Relaxed structures from a DFT study of these cases:
- a single Rh adatom on bare β-Si3N4(0001)
- a 2-atom Rh cluster on bare β-Si3N4(0001)
- a 3-atom Rh cluster on bare β-Si3N4(0001)
- a 4-atom Rh cluster on bare β-Si3N4(0001)
- a 5-atom Rh cluster on bare β-Si3N4(0001)
- a 6-atom Rh cluster on bare β-Si3N4(0001)

They can include metastable forms and reference structures, such as a clean host or a free molecule. Learned potentials proposed many of the starting structures, and made any amorphous part.

A slab (H18N60Rh4Si45, net moment 2 μB), relaxed in PBEsol with the first 60 atoms held:
127
Lattice="13.1581 0 0 -6.5791 11.3953 0 0 0 25.8" pbc="T T F"
H 10.907 0.976 2
H 6.859 1.36 2
H 1.971 1.461 2
H 4.328 4.775 2
H 0.28 5.159 2
H 8.55 5.26 2
H -2.251 8.573 2
H 6.859 8.957 2
H 1.971 9.058 2
H 4.547 1.866 2.36
H -0.658 2.726 2.36
H 9.269 3.005 2.36
H -2.032 5.664 2.36
H 5.922 6.525 2.36
H 2.69 6.803 2.36
H 4.547 9.463 2.36
H -0.657 10.323 2.36
H -3.889 10.601 2.36
N 8.772 0 3.197
Si 10.487 0.212 3.197
Si 7.731 1.379 3.197
Si 1.52 2.207 3.197
N -0.204 2.392 3.197
N 4.609 2.426 3.197
N 8.752 2.779 3.197
N 2.193 3.798 3.197
Si 3.908 4.011 3.197
Si 1.152 5.177 3.197
Si 8.099 6.006 3.197
N -1.97 6.225 3.197
N 6.376 6.19 3.197
N 2.173 6.577 3.197
N -4.386 7.597 3.197
Si -2.672 7.809 3.197
Si 7.731 8.975 3.197
Si 1.52 9.804 3.197
N -0.204 9.989 3.197
N 4.609 10.023 3.197
N -4.406 10.375 3.197
N 4.386 0 4.649
N 10.985 1.02 4.649
N 1.97 1.372 4.649
N 6.782 1.406 4.649
Si 5.059 1.591 4.649
Si -1.152 2.42 4.649
Si 9.251 3.586 4.649
N -2.193 3.798 4.649
N 4.406 4.818 4.649
N 0.203 5.205 4.649
N 8.549 5.171 4.649
Si -1.52 5.39 4.649
Si 5.427 6.218 4.649
Si 2.672 7.384 4.649
N 4.386 7.597 4.649
N -2.173 8.617 4.649
N 1.97 8.969 4.649
N 6.782 9.003 4.649
Si 5.059 9.188 4.649
Si -1.152 10.017 4.649
Si -3.908 11.183 4.649
Si 10.489 0.203 6.081
Si 7.742 1.391 6.109
Si 1.504 2.2 6.084
N -0.222 2.346 6.116
N 4.613 2.401 6.109
N 8.764 2.793 6.104
N 2.182 3.804 6.142
Si 3.915 3.985 6.086
Si 1.166 5.214 6.087
Si 8.08 6.003 6.108
N -1.907 6.221 6.127
N 6.362 6.203 6.096
N 2.157 6.633 6.131
N -4.38 7.596 6.138
Si -2.654 7.786 6.086
Si 7.734 8.989 6.084
Si 1.476 9.787 6.095
N -0.251 9.94 6.135
N 4.656 10.038 6.107
N -4.431 10.411 6.114
N 2.186 11.375 6.145
N 10.87 1.079 7.55
N 4.381 4.83 7.502
Si 5.382 6.258 7.542
N 6.778 8.901 7.55
N 2.065 1.423 7.558
N 6.805 1.372 7.555
Si 5.079 1.542 7.576
Si -1.149 2.413 7.637
Si 9.299 3.627 7.56
N -2.149 3.821 7.564
N 0.276 5.197 7.601
N 8.52 5.188 7.563
N 4.37 7.646 7.566
N -2.275 8.595 7.585
N 1.968 9.025 7.601
Si 5.055 9.233 7.639
N -2.209 11.372 7.623
Si -1.475 5.403 7.662
Si 2.675 7.424 7.652
Si -1.185 9.97 7.675
Si -3.928 11.158 7.651
Si 10.322 0.035 8.785
Si 1.38 2.38 8.781
Si 1.47 5.206 8.817
Si -2.802 7.516 8.81
Si 7.946 8.956 8.789
Si 1.296 10.037 8.821
N -0.209 2.422 9.041
N 4.777 2.476 9.007
N 8.884 2.78 9.005
Si 4.057 4.046 9.023
N 6.268 6.235 9.022
N 4.543 10.045 9.028
N -4.408 10.334 9.042
Si 7.624 1.595 9.098
Si 7.941 5.822 9.118
N -1.978 6.154 9.089
N 2.398 6.522 9.094
N -0.288 9.969 9.098
N 8.676 0.092 9.316
N 2.285 3.759 9.286
N 8.697 7.49 9.301
Rh 6.13 3.047 10.291
Rh 4.909 5.697 10.332
Rh 8.427 4.059 10.418
Rh 6.6 4.808 11.864

A slab (H18N60Rh4Si45, net moment 2 μB), relaxed in rev-vdW-DF2 with the first 60 atoms held:
127
Lattice="13.1581 0 0 -6.5791 11.3953 0 0 0 25.8" pbc="T T F"
H 10.907 0.976 2
H 6.859 1.36 2
H 1.971 1.461 2
H 4.328 4.775 2
H 0.28 5.159 2
H 8.55 5.26 2
H -2.251 8.573 2
H 6.859 8.957 2
H 1.971 9.058 2
H 4.547 1.866 2.36
H -0.658 2.726 2.36
H 9.269 3.005 2.36
H -2.032 5.664 2.36
H 5.922 6.525 2.36
H 2.69 6.803 2.36
H 4.547 9.463 2.36
H -0.657 10.323 2.36
H -3.889 10.601 2.36
N 8.772 0 3.197
Si 10.487 0.212 3.197
Si 7.731 1.379 3.197
Si 1.52 2.207 3.197
N -0.204 2.392 3.197
N 4.609 2.426 3.197
N 8.752 2.779 3.197
N 2.193 3.798 3.197
Si 3.908 4.011 3.197
Si 1.152 5.177 3.197
Si 8.099 6.006 3.197
N -1.97 6.225 3.197
N 6.376 6.19 3.197
N 2.173 6.577 3.197
N -4.386 7.597 3.197
Si -2.672 7.809 3.197
Si 7.731 8.975 3.197
Si 1.52 9.804 3.197
N -0.204 9.989 3.197
N 4.609 10.023 3.197
N -4.406 10.375 3.197
N 4.386 0 4.649
N 10.985 1.02 4.649
N 1.97 1.372 4.649
N 6.782 1.406 4.649
Si 5.059 1.591 4.649
Si -1.152 2.42 4.649
Si 9.251 3.586 4.649
N -2.193 3.798 4.649
N 4.406 4.818 4.649
N 0.203 5.205 4.649
N 8.549 5.171 4.649
Si -1.52 5.39 4.649
Si 5.427 6.218 4.649
Si 2.672 7.384 4.649
N 4.386 7.597 4.649
N -2.173 8.617 4.649
N 1.97 8.969 4.649
N 6.782 9.003 4.649
Si 5.059 9.188 4.649
Si -1.152 10.017 4.649
Si -3.908 11.183 4.649
Si 10.489 0.202 6.086
Si 7.739 1.393 6.115
Si 1.503 2.202 6.089
N -0.224 2.348 6.123
N 4.616 2.401 6.115
N 8.765 2.794 6.109
N 2.184 3.805 6.14
Si 3.918 3.987 6.095
Si 1.166 5.215 6.092
Si 8.08 6 6.114
N -1.909 6.218 6.132
N 6.36 6.201 6.103
N 2.16 6.632 6.136
N -4.379 7.595 6.138
Si -2.652 7.785 6.092
Si 7.736 8.989 6.089
Si 1.475 9.787 6.1
N -0.253 9.942 6.141
N 4.655 10.034 6.115
N -4.429 10.412 6.121
N 2.184 11.377 6.143
N 4.379 4.826 7.521
N 10.872 1.069 7.563
N 2.057 1.429 7.571
N 6.81 1.378 7.571
Si 5.082 1.548 7.59
Si -1.153 2.407 7.648
Si 9.294 3.626 7.57
N -2.152 3.818 7.571
N 0.276 5.194 7.609
N 8.515 5.189 7.577
Si 5.385 6.251 7.555
N 4.372 7.641 7.577
N -2.274 8.593 7.596
N 6.787 8.904 7.562
N 1.97 9.029 7.609
Si 5.063 9.228 7.65
N -2.207 11.375 7.633
Si -1.474 5.4 7.669
Si 2.673 7.427 7.66
Si -1.187 9.969 7.685
Si -3.929 11.167 7.662
Si 10.345 0.034 8.821
Si 1.377 2.369 8.816
Si -2.786 7.528 8.845
Si 7.935 8.968 8.824
Si 1.445 5.218 8.852
Si 1.302 10.016 8.854
N 4.771 2.477 9.027
N 8.882 2.782 9.022
N 6.271 6.231 9.038
N 4.559 10.036 9.049
Si 7.634 1.583 9.118
N -0.217 2.418 9.059
Si 4.053 4.049 9.05
Si 7.945 5.826 9.137
N -1.977 6.149 9.103
N 2.38 6.534 9.107
N -0.288 9.971 9.112
N -4.409 10.345 9.06
N 8.687 0.079 9.331
N 2.273 3.766 9.303
N 8.704 7.498 9.317
Rh 6.137 3.01 10.346
Rh 4.903 5.704 10.379
Rh 8.45 4.071 10.461
Rh 6.599 4.791 11.935

A slab (H18N60Rh5Si45, net moment 3 μB), relaxed in r2SCAN+rVV10 with the first 60 atoms held:
128
Lattice="13.1581 0 0 -6.5791 11.3953 0 0 0 25.8" pbc="T T F"
H 10.907 0.976 2
H 6.859 1.36 2
H 1.971 1.461 2
H 4.328 4.775 2
H 0.28 5.159 2
H 8.55 5.26 2
H -2.251 8.573 2
H 6.859 8.957 2
H 1.971 9.058 2
H 4.547 1.866 2.36
H -0.658 2.726 2.36
H 9.269 3.005 2.36
H -2.032 5.664 2.36
H 5.922 6.525 2.36
H 2.69 6.803 2.36
H 4.547 9.463 2.36
H -0.657 10.323 2.36
H -3.889 10.601 2.36
N 8.772 0 3.197
Si 10.487 0.212 3.197
Si 7.731 1.379 3.197
Si 1.52 2.207 3.197
N -0.204 2.392 3.197
N 4.609 2.426 3.197
N 8.752 2.779 3.197
N 2.193 3.798 3.197
Si 3.908 4.011 3.197
Si 1.152 5.177 3.197
Si 8.099 6.006 3.197
N -1.97 6.225 3.197
N 6.376 6.19 3.197
N 2.173 6.577 3.197
N -4.386 7.597 3.197
Si -2.672 7.809 3.197
Si 7.731 8.975 3.197
Si 1.52 9.804 3.197
N -0.204 9.989 3.197
N 4.609 10.023 3.197
N -4.406 10.375 3.197
N 4.386 0 4.649
N 10.985 1.02 4.649
N 1.97 1.372 4.649
N 6.782 1.406 4.649
Si 5.059 1.591 4.649
Si -1.152 2.42 4.649
Si 9.251 3.586 4.649
N -2.193 3.798 4.649
N 4.406 4.818 4.649
N 0.203 5.205 4.649
N 8.549 5.171 4.649
Si -1.52 5.39 4.649
Si 5.427 6.218 4.649
Si 2.672 7.384 4.649
N 4.386 7.597 4.649
N -2.173 8.617 4.649
N 1.97 8.969 4.649
N 6.782 9.003 4.649
Si 5.059 9.188 4.649
Si -1.152 10.017 4.649
Si -3.908 11.183 4.649
N 8.752 -0.001 6.123
Si 10.477 0.203 6.063
Si 7.738 1.418 6.101
Si 1.495 2.248 6.053
N -0.228 2.363 6.106
N 4.621 2.406 6.107
N 8.762 2.808 6.116
N 2.193 3.833 6.088
Si 3.915 3.994 6.102
Si 1.166 5.219 6.079
Si 8.065 5.99 6.104
N -1.906 6.208 6.125
N 6.338 6.176 6.126
N 2.156 6.647 6.131
N 8.782 7.569 6.104
Si -2.661 7.764 6.07
Si 7.744 8.947 6.091
Si 1.497 9.8 6.079
N -0.227 9.915 6.117
N 4.65 10.032 6.123
N -4.429 10.372 6.072
N 2.076 1.456 7.431
N 10.824 1.108 7.507
N 6.78 1.407 7.546
Si 5.05 1.499 7.54
N 8.589 5.208 7.542
Si -3.905 11.248 7.459
N -2.192 11.319 7.505
Si -1.115 2.374 7.639
Si 9.303 3.621 7.592
N -2.136 3.782 7.649
N 4.374 4.764 7.576
N 0.255 5.099 7.566
Si 5.386 6.202 7.628
N -2.291 8.604 7.56
N 6.84 8.889 7.559
N 2.043 9.078 7.592
Si 5.129 9.209 7.628
Si -1.176 9.936 7.618
Si -1.47 5.378 7.657
Si 2.664 7.421 7.669
N 4.389 7.637 7.657
Si 10.378 0.079 8.756
Si 1.451 5.182 8.777
Si -2.799 7.535 8.785
Si 1.31 10.033 8.796
N -4.469 10.533 8.942
N -0.156 2.048 9.004
Si 1.521 2.117 8.963
N 8.756 2.83 9.028
N 6.343 6.113 9.044
N -1.964 6.189 9.047
N 2.187 6.587 9.039
N -0.277 10.009 9.042
N 4.879 10.251 9.008
Si 7.603 1.572 9.08
N 4.418 2.146 9.063
Si 4.026 3.906 9.086
Si 8.035 5.894 9.063
Si 7.732 9.039 9.061
N 8.734 0.065 9.27
N 2.23 3.741 9.251
N 8.73 7.59 9.299
Rh -6.277 11.14 9.548
Rh 2.971 0.682 10.047
Rh 5.928 4.557 10.298
Rh 5.821 2.073 10.472
Rh 8.462 4.15 10.462

A slab (H18N60Rh5Si45, net moment 1 μB), relaxed in r2SCAN+rVV10 with the first 60 atoms held:
128
Lattice="13.1581 0 0 -6.5791 11.3953 0 0 0 25.8" pbc="T T F"
H 10.907 0.976 2
H 6.859 1.36 2
H 1.971 1.461 2
H 4.328 4.775 2
H 0.28 5.159 2
H 8.55 5.26 2
H -2.251 8.573 2
H 6.859 8.957 2
H 1.971 9.058 2
H 4.547 1.866 2.36
H -0.658 2.726 2.36
H 9.269 3.005 2.36
H -2.032 5.664 2.36
H 5.922 6.525 2.36
H 2.69 6.803 2.36
H 4.547 9.463 2.36
H -0.657 10.323 2.36
H -3.889 10.601 2.36
N 8.772 0 3.197
Si 10.487 0.212 3.197
Si 7.731 1.379 3.197
Si 1.52 2.207 3.197
N -0.204 2.392 3.197
N 4.609 2.426 3.197
N 8.752 2.779 3.197
N 2.193 3.798 3.197
Si 3.908 4.011 3.197
Si 1.152 5.177 3.197
Si 8.099 6.006 3.197
N -1.97 6.225 3.197
N 6.376 6.19 3.197
N 2.173 6.577 3.197
N -4.386 7.597 3.197
Si -2.672 7.809 3.197
Si 7.731 8.975 3.197
Si 1.52 9.804 3.197
N -0.204 9.989 3.197
N 4.609 10.023 3.197
N -4.406 10.375 3.197
N 4.386 0 4.649
N 10.985 1.02 4.649
N 1.97 1.372 4.649
N 6.782 1.406 4.649
Si 5.059 1.591 4.649
Si -1.152 2.42 4.649
Si 9.251 3.586 4.649
N -2.193 3.798 4.649
N 4.406 4.818 4.649
N 0.203 5.205 4.649
N 8.549 5.171 4.649
Si -1.52 5.39 4.649
Si 5.427 6.218 4.649
Si 2.672 7.384 4.649
N 4.386 7.597 4.649
N -2.173 8.617 4.649
N 1.97 8.969 4.649
N 6.782 9.003 4.649
Si 5.059 9.188 4.649
Si -1.152 10.017 4.649
Si -3.908 11.183 4.649
Si 10.506 0.204 6.085
Si 7.751 1.408 6.102
Si 1.483 2.236 6.06
N -0.229 2.374 6.098
N 4.617 2.397 6.106
N 8.779 2.793 6.103
N 2.196 3.821 6.108
Si 3.918 3.987 6.096
Si 1.171 5.215 6.076
Si 8.076 5.992 6.098
N -1.911 6.208 6.129
N 6.36 6.203 6.101
N 2.164 6.633 6.121
N -4.372 7.581 6.127
Si -2.648 7.769 6.077
Si 7.739 8.956 6.068
Si 1.49 9.801 6.085
N -0.247 9.959 6.132
N 4.654 10.023 6.112
N -4.41 10.361 6.082
N 2.19 11.389 6.139
N 2.025 1.406 7.432
N 4.443 4.755 7.539
N 8.554 5.183 7.529
Si -3.976 11.202 7.533
N 10.916 1.061 7.551
N 6.811 1.433 7.553
Si 5.094 1.562 7.555
Si 9.316 3.608 7.569
N -2.13 3.781 7.615
N 0.27 5.16 7.566
Si 5.399 6.212 7.572
N 4.385 7.609 7.59
N -2.25 8.588 7.578
N 6.82 8.935 7.555
N 1.978 9.034 7.581
Si 5.071 9.2 7.638
Si -1.068 2.391 7.673
Si -1.458 5.36 7.651
Si 2.667 7.414 7.653
Si -1.169 9.958 7.661
N -2.221 11.37 7.657
Si 10.394 0.019 8.781
Si 1.464 5.168 8.78
Si -2.76 7.512 8.802
Si 7.96 8.996 8.805
Si 1.337 10.036 8.805
Si 1.578 2.156 8.957
N -0.063 2.337 9.005
N 8.815 2.822 9.014
N 6.342 6.193 9.013
N 2.264 6.553 9.047
N 4.588 10.022 9.023
N -4.428 10.421 9.034
Si 7.654 1.566 9.112
N 4.567 2.313 9.073
Si 4.06 4.028 9.093
Si 8.017 5.829 9.072
N -1.982 6.131 9.07
N -0.256 10.023 9.072
N 2.306 3.766 9.235
N 8.737 0.078 9.264
N 8.744 7.544 9.272
Rh 3.369 0.692 9.76
Rh 8.946 4.249 10.383
Rh 5.07 5.565 10.399
Rh 5.823 1.693 10.462
Rh 6.661 3.86 10.987

A slab (H18N60Rh5Si45, net moment 1 μB), relaxed in PBEsol with the first 60 atoms held:
128
Lattice="13.1581 0 0 -6.5791 11.3953 0 0 0 25.8" pbc="T T F"
H 10.907 0.976 2
H 6.859 1.36 2
H 1.971 1.461 2
H 4.328 4.775 2
H 0.28 5.159 2
H 8.55 5.26 2
H -2.251 8.573 2
H 6.859 8.957 2
H 1.971 9.058 2
H 4.547 1.866 2.36
H -0.658 2.726 2.36
H 9.269 3.005 2.36
H -2.032 5.664 2.36
H 5.922 6.525 2.36
H 2.69 6.803 2.36
H 4.547 9.463 2.36
H -0.657 10.323 2.36
H -3.889 10.601 2.36
N 8.772 0 3.197
Si 10.487 0.212 3.197
Si 7.731 1.379 3.197
Si 1.52 2.207 3.197
N -0.204 2.392 3.197
N 4.609 2.426 3.197
N 8.752 2.779 3.197
N 2.193 3.798 3.197
Si 3.908 4.011 3.197
Si 1.152 5.177 3.197
Si 8.099 6.006 3.197
N -1.97 6.225 3.197
N 6.376 6.19 3.197
N 2.173 6.577 3.197
N -4.386 7.597 3.197
Si -2.672 7.809 3.197
Si 7.731 8.975 3.197
Si 1.52 9.804 3.197
N -0.204 9.989 3.197
N 4.609 10.023 3.197
N -4.406 10.375 3.197
N 4.386 0 4.649
N 10.985 1.02 4.649
N 1.97 1.372 4.649
N 6.782 1.406 4.649
Si 5.059 1.591 4.649
Si -1.152 2.42 4.649
Si 9.251 3.586 4.649
N -2.193 3.798 4.649
N 4.406 4.818 4.649
N 0.203 5.205 4.649
N 8.549 5.171 4.649
Si -1.52 5.39 4.649
Si 5.427 6.218 4.649
Si 2.672 7.384 4.649
N 4.386 7.597 4.649
N -2.173 8.617 4.649
N 1.97 8.969 4.649
N 6.782 9.003 4.649
Si 5.059 9.188 4.649
Si -1.152 10.017 4.649
Si -3.908 11.183 4.649
N 8.749 0 6.134
Si 10.475 0.206 6.071
Si 7.731 1.417 6.109
Si 1.499 2.256 6.052
N -0.225 2.363 6.108
N 4.626 2.409 6.117
N 8.761 2.808 6.122
N 2.193 3.842 6.092
Si 3.916 3.995 6.111
Si 1.162 5.224 6.086
Si 8.07 5.984 6.114
N -1.905 6.21 6.131
N 6.339 6.171 6.131
N 2.156 6.653 6.14
N 8.783 7.565 6.116
Si -2.66 7.769 6.077
Si 7.74 8.945 6.104
Si 1.502 9.797 6.087
N -0.225 9.908 6.123
N 4.652 10.033 6.13
N -4.433 10.373 6.08
N 2.095 1.475 7.428
N 10.813 1.126 7.513
Si -3.909 11.257 7.474
N -2.19 11.316 7.505
N 6.777 1.411 7.563
Si 5.038 1.504 7.566
Si -1.1 2.37 7.647
Si 9.319 3.61 7.599
N 4.37 4.759 7.595
N 0.249 5.1 7.576
N 8.591 5.198 7.559
Si 5.376 6.196 7.618
N -2.293 8.608 7.573
N 6.838 8.866 7.579
N 2.061 9.082 7.603
Si 5.129 9.219 7.643
Si -1.167 9.939 7.629
N -2.123 3.78 7.655
Si -1.478 5.383 7.665
Si 2.662 7.416 7.684
N 4.394 7.636 7.679
Si 10.389 0.09 8.774
Si 1.46 5.174 8.782
Si -2.824 7.533 8.789
Si 1.318 10.051 8.801
N -0.155 2.001 9.017
Si 1.535 2.093 8.984
N 4.896 10.258 9.031
N -4.487 10.563 8.97
Si 7.614 1.577 9.096
N 4.407 2.115 9.131
N 8.791 2.829 9.057
Si 4.02 3.918 9.134
Si 8.07 5.877 9.101
N 6.338 6.054 9.063
N -1.999 6.172 9.069
N 2.186 6.59 9.065
Si 7.704 9.055 9.107
N -0.274 10.019 9.063
N 8.741 0.08 9.299
N 2.223 3.733 9.28
N 8.708 7.588 9.331
Rh -6.291 11.165 9.542
Rh 2.97 0.666 10.016
Rh 5.899 4.63 10.301
Rh 5.868 2.171 10.448
Rh 8.418 4.1 10.483

A slab (H18N60Rh5Si45, net moment 1 μB), relaxed in rev-vdW-DF2 with the first 60 atoms held:
128
Lattice="13.1581 0 0 -6.5791 11.3953 0 0 0 25.8" pbc="T T F"
H 10.907 0.976 2
H 6.859 1.36 2
H 1.971 1.461 2
H 4.328 4.775 2
H 0.28 5.159 2
H 8.55 5.26 2
H -2.251 8.573 2
H 6.859 8.957 2
H 1.971 9.058 2
H 4.547 1.866 2.36
H -0.658 2.726 2.36
H 9.269 3.005 2.36
H -2.032 5.664 2.36
H 5.922 6.525 2.36
H 2.69 6.803 2.36
H 4.547 9.463 2.36
H -0.657 10.323 2.36
H -3.889 10.601 2.36
N 8.772 0 3.197
Si 10.487 0.212 3.197
Si 7.731 1.379 3.197
Si 1.52 2.207 3.197
N -0.204 2.392 3.197
N 4.609 2.426 3.197
N 8.752 2.779 3.197
N 2.193 3.798 3.197
Si 3.908 4.011 3.197
Si 1.152 5.177 3.197
Si 8.099 6.006 3.197
N -1.97 6.225 3.197
N 6.376 6.19 3.197
N 2.173 6.577 3.197
N -4.386 7.597 3.197
Si -2.672 7.809 3.197
Si 7.731 8.975 3.197
Si 1.52 9.804 3.197
N -0.204 9.989 3.197
N 4.609 10.023 3.197
N -4.406 10.375 3.197
N 4.386 0 4.649
N 10.985 1.02 4.649
N 1.97 1.372 4.649
N 6.782 1.406 4.649
Si 5.059 1.591 4.649
Si -1.152 2.42 4.649
Si 9.251 3.586 4.649
N -2.193 3.798 4.649
N 4.406 4.818 4.649
N 0.203 5.205 4.649
N 8.549 5.171 4.649
Si -1.52 5.39 4.649
Si 5.427 6.218 4.649
Si 2.672 7.384 4.649
N 4.386 7.597 4.649
N -2.173 8.617 4.649
N 1.97 8.969 4.649
N 6.782 9.003 4.649
Si 5.059 9.188 4.649
Si -1.152 10.017 4.649
Si -3.908 11.183 4.649
N 8.749 0.001 6.136
Si 10.478 0.207 6.078
Si 7.729 1.418 6.116
Si 1.499 2.25 6.063
N -0.227 2.361 6.115
N 4.626 2.407 6.122
N 8.76 2.811 6.127
N 2.195 3.838 6.096
Si 3.919 3.995 6.117
Si 1.164 5.223 6.091
Si 8.071 5.984 6.119
N -1.905 6.21 6.136
N 6.339 6.171 6.136
N 2.157 6.652 6.145
N 8.782 7.567 6.118
Si -2.66 7.77 6.083
Si 7.738 8.947 6.111
Si 1.499 9.797 6.094
N -0.229 9.914 6.129
N 4.653 10.031 6.135
N -4.434 10.376 6.086
N 10.817 1.117 7.527
N 2.087 1.474 7.45
Si -3.915 11.254 7.487
N -2.195 11.321 7.523
N 6.78 1.414 7.577
Si 5.04 1.51 7.579
Si 9.315 3.613 7.609
N 4.377 4.757 7.605
N 0.256 5.109 7.587
N 8.586 5.2 7.573
Si 5.381 6.196 7.629
N -2.291 8.607 7.582
N 6.841 8.873 7.593
N 2.047 9.079 7.614
Si -1.172 9.941 7.64
Si -1.105 2.371 7.658
N -2.125 3.785 7.658
Si -1.47 5.386 7.674
Si 2.661 7.419 7.693
N 4.393 7.633 7.678
Si 5.128 9.216 7.652
Si 10.387 0.097 8.805
Si 1.442 5.187 8.821
Si -2.797 7.547 8.826
Si 1.316 10.028 8.838
N -0.162 2.027 9.038
Si 1.528 2.101 9.008
N 4.863 10.237 9.049
N -4.489 10.561 8.986
Si 7.618 1.58 9.114
N 4.423 2.136 9.142
N 8.795 2.83 9.071
Si 4.018 3.927 9.15
Si 8.072 5.881 9.118
N 6.341 6.072 9.08
N -1.977 6.177 9.086
N 2.199 6.593 9.085
Si 7.705 9.046 9.131
N -0.282 10.015 9.082
N 8.733 0.074 9.315
N 2.22 3.742 9.297
N 8.725 7.588 9.346
Rh -6.308 11.145 9.595
Rh 2.942 0.667 10.086
Rh 5.872 4.664 10.355
Rh 5.88 2.173 10.495
Rh 8.442 4.116 10.525

A slab (H18N60Rh5Si45, net moment 1 μB), relaxed in PBEsol with the first 60 atoms held:
128
Lattice="13.1581 0 0 -6.5791 11.3953 0 0 0 25.8" pbc="T T F"
H 10.907 0.976 2
H 6.859 1.36 2
H 1.971 1.461 2
H 4.328 4.775 2
H 0.28 5.159 2
H 8.55 5.26 2
H -2.251 8.573 2
H 6.859 8.957 2
H 1.971 9.058 2
H 4.547 1.866 2.36
H -0.658 2.726 2.36
H 9.269 3.005 2.36
H -2.032 5.664 2.36
H 5.922 6.525 2.36
H 2.69 6.803 2.36
H 4.547 9.463 2.36
H -0.657 10.323 2.36
H -3.889 10.601 2.36
N 8.772 0 3.197
Si 10.487 0.212 3.197
Si 7.731 1.379 3.197
Si 1.52 2.207 3.197
N -0.204 2.392 3.197
N 4.609 2.426 3.197
N 8.752 2.779 3.197
N 2.193 3.798 3.197
Si 3.908 4.011 3.197
Si 1.152 5.177 3.197
Si 8.099 6.006 3.197
N -1.97 6.225 3.197
N 6.376 6.19 3.197
N 2.173 6.577 3.197
N -4.386 7.597 3.197
Si -2.672 7.809 3.197
Si 7.731 8.975 3.197
Si 1.52 9.804 3.197
N -0.204 9.989 3.197
N 4.609 10.023 3.197
N -4.406 10.375 3.197
N 4.386 0 4.649
N 10.985 1.02 4.649
N 1.97 1.372 4.649
N 6.782 1.406 4.649
Si 5.059 1.591 4.649
Si -1.152 2.42 4.649
Si 9.251 3.586 4.649
N -2.193 3.798 4.649
N 4.406 4.818 4.649
N 0.203 5.205 4.649
N 8.549 5.171 4.649
Si -1.52 5.39 4.649
Si 5.427 6.218 4.649
Si 2.672 7.384 4.649
N 4.386 7.597 4.649
N -2.173 8.617 4.649
N 1.97 8.969 4.649
N 6.782 9.003 4.649
Si 5.059 9.188 4.649
Si -1.152 10.017 4.649
Si -3.908 11.183 4.649
Si 10.506 0.21 6.094
Si 7.748 1.409 6.11
Si 1.485 2.238 6.063
N -0.227 2.377 6.101
N 4.613 2.393 6.111
N 8.782 2.792 6.109
N 2.197 3.825 6.12
Si 3.921 3.989 6.103
Si 1.167 5.216 6.084
Si 8.076 5.987 6.106
N -1.908 6.21 6.136
N 6.359 6.206 6.109
N 2.164 6.635 6.128
N -4.372 7.577 6.142
Si -2.648 7.772 6.085
Si 7.734 8.95 6.078
Si 1.493 9.796 6.095
N -0.247 9.956 6.14
N 4.654 10.025 6.117
N -4.41 10.354 6.084
N 2.189 11.388 6.156
N 2.024 1.402 7.436
N 8.549 5.174 7.543
Si -3.98 11.195 7.538
N 10.918 1.075 7.558
N 6.811 1.446 7.567
Si 5.092 1.56 7.565
Si 9.325 3.603 7.58
N -2.122 3.782 7.618
N 4.455 4.745 7.554
N 0.269 5.164 7.579
Si 5.399 6.215 7.588
N 4.384 7.613 7.596
N -2.249 8.584 7.594
N 6.815 8.945 7.571
N 1.976 9.027 7.596
Si 5.061 9.211 7.65
Si -1.054 2.397 7.683
Si -1.462 5.366 7.662
Si 2.667 7.405 7.666
Si -1.157 9.948 7.676
N -2.22 11.36 7.671
Si 10.383 0.033 8.792
Si 1.476 5.15 8.791
Si -2.775 7.5 8.814
Si 7.96 8.993 8.829
Si 1.342 10.051 8.818
Si 1.591 2.143 8.977
N -0.055 2.35 9.026
N 8.846 2.808 9.038
N 6.34 6.217 9.041
N 4.569 10.023 9.044
Si 7.634 1.583 9.144
N 4.536 2.283 9.094
Si 4.074 4.03 9.121
Si 8.019 5.802 9.101
N -1.995 6.112 9.101
N 2.29 6.535 9.071
N -0.258 10.031 9.102
N -4.419 10.428 9.066
N 8.729 0.097 9.297
N 2.319 3.75 9.268
N 8.734 7.533 9.306
Rh 3.38 0.657 9.726
Rh 8.967 4.218 10.388
Rh 5.095 5.571 10.406
Rh 5.777 1.66 10.459
Rh 6.659 3.825 10.832
